Relaxed surfaces of MoW3C4 (P-6m2)

Miller indices refer to the conventional cell with roughly a = 5.8 Å, c = 2.8 Å. A slab's termination, or an adsorbate's site, needn't be the most stable one. Unless it was free, the lattice is the bulk crystal's, which may come from another functional.

A (10-10) slab (8 C, 2 Mo and 6 W atoms), relaxed in RPBE with the first 8 atoms held:
16
Lattice="2.8526 0 0 0 5.8631 0 0 0 23.2027" pbc="T T F"
Mo 0 0 6.168
W 0 2.932 6.201
C 1.426 1.468 6.957
C 1.426 4.395 6.957
W 0 1.469 8.657
W 0 4.394 8.657
C 1.426 0 9.505
C 1.426 2.932 9.497
W 0 0 11.199
Mo 0 2.932 11.199
C 1.426 1.459 12.03
C 1.426 4.404 12.03
W 0 1.465 13.752
W 0 4.398 13.752
C 1.426 0 14.367
C 1.426 2.932 14.358

A (10-10) slab with N added as an adsorbate (16 C, 4 Mo, 1 N and 12 W atoms), relaxed in RPBE with the first 16 atoms held:
33
Lattice="5.7053 0 0 0 5.8631 0 0 0 23.2027" pbc="T T F"
C 1.426 0 6.326
C 4.279 0 6.326
C 1.426 2.932 6.334
C 4.279 2.932 6.334
W 0 1.465 6.942
W 2.853 1.465 6.942
W 0 4.398 6.942
W 2.853 4.398 6.942
C 1.426 1.459 8.655
C 4.279 1.459 8.655
C 1.426 4.404 8.655
C 4.279 4.404 8.655
W 0 0 9.502
W 2.853 0 9.502
Mo 0 2.932 9.505
Mo 2.853 2.932 9.505
C 1.426 0 11.201
C 4.279 0 11.186
C 1.426 2.931 11.212
C 4.279 2.932 11.192
W 0.005 1.475 12.042
W 2.848 1.475 12.042
W 0.005 4.388 12.042
W 2.848 4.388 12.042
C 4.279 1.474 13.673
C 4.279 4.39 13.672
C 1.427 1.463 13.805
C 1.427 4.399 13.805
Mo 2.88 0 14.493
Mo 5.679 0 14.492
W 2.897 2.932 14.606
W 5.66 2.932 14.607
N 4.28 2.937 15.973

A (10-10) slab with N added as an adsorbate (16 C, 4 Mo, 1 N and 12 W atoms), relaxed in RPBE with the first 16 atoms held:
33
Lattice="5.7053 0 0 0 5.8631 0 0 0 23.2027" pbc="T T F"
C 1.426 0 6.326
C 4.279 0 6.326
C 1.426 2.932 6.334
C 4.279 2.932 6.334
W 0 1.465 6.942
W 2.853 1.465 6.942
W 0 4.398 6.942
W 2.853 4.398 6.942
C 1.426 1.459 8.655
C 4.279 1.459 8.655
C 1.426 4.404 8.655
C 4.279 4.404 8.655
W 0 0 9.502
W 2.853 0 9.502
Mo 0 2.932 9.505
Mo 2.853 2.932 9.505
C 1.426 0 11.181
C 4.279 0 11.205
C 1.426 2.932 11.193
C 4.279 2.932 11.212
W 2.856 1.462 12.041
W 5.702 1.462 12.041
W 2.856 4.401 12.042
W 5.702 4.401 12.042
C 1.426 1.471 13.67
C 1.426 4.394 13.672
C 4.279 1.477 13.815
C 4.279 4.384 13.814
W 0.031 2.931 14.475
W 2.822 2.931 14.475
Mo 0.053 0.001 14.623
Mo 2.799 0.001 14.623
N 1.426 0.013 15.967
